Tetragonal K2GeBr6 from first principles

K2GeBr6 was modelled from K2GeCl6 (I4/m; itself a constructed crystal) by replacing Cl by Br.

r2SCAN: meta-GGA DFT (VASP), gave the structure
HSE06: hybrid DFT (VASP), at the r2SCAN geometry
PBEsol: plane-wave DFT (GPAW), relaxed for itself

Computing times, on virtual CPUs of a shared Intel Xeon server
Method | k-points | One run
r2SCAN (VASP) | 5×5×5 | not given
PBEsol (GPAW) | 5×5×5 | 5 min on 2 CPUs
MS-B86bl (VASP) | 5×5×5 | not given
TPSSh (VASP) | 3×3×3 | not given
HSE06 (VASP) | 3×3×3 | not given
One run is the wall time to compute the 9-atom cell from scratch, at fixed geometry with those k-points, plus any analysis of its bands, orbitals and charges, which differs between methods.

The formation energy's elemental references include the Br2 molecule.

The crystal is tetragonal (I4/m). Its primitive cell in fractional coordinates:
a, b, c = 7.435, 7.435, 7.435 Å; α, β, γ = 122.08°, 122.08°, 86.43°
Br 0.2319 0.2319 0
Br 0.7681 0.7681 0
Br 0.2827 0.1989 0.4816
Br 0.7173 0.8011 0.5184
Br 0.1989 0.7173 0.9162
Br 0.8011 0.2827 0.0838
K 0.75 0.25 0.5
K 0.25 0.75 0.5
Ge 0 0 0

Ge has 6 Br at 2.49 to 2.51 Å.

Property | r2SCAN | HSE06 | PBEsol
Band gap (eV) | 1.34 | 2.05 | 0.99
Formation energy (eV/atom) | −1.342 | n/a | −1.239
Volume per atom (Å³) | 31.21 | n/a | 30.07
Bulk modulus (GPa) | 14 | n/a | 14
Harmonic-mean electron mass (m_e) | 0.490 | n/a | 0.451
Shear modulus (GPa) | 5 | n/a | 5

In r2SCAN the gap is direct; the valence edge is mainly Br p; the conduction edge is mainly Br p and Ge s. MS-B86bl in the program VASP disagrees on the volume per atom, giving 36.33 Å³.

At 0 K, PBEsol finds no imaginary vibration at the zone centre, though the machine-learned potential SevenNet-l3i5 finds almost no stiffness against one strain.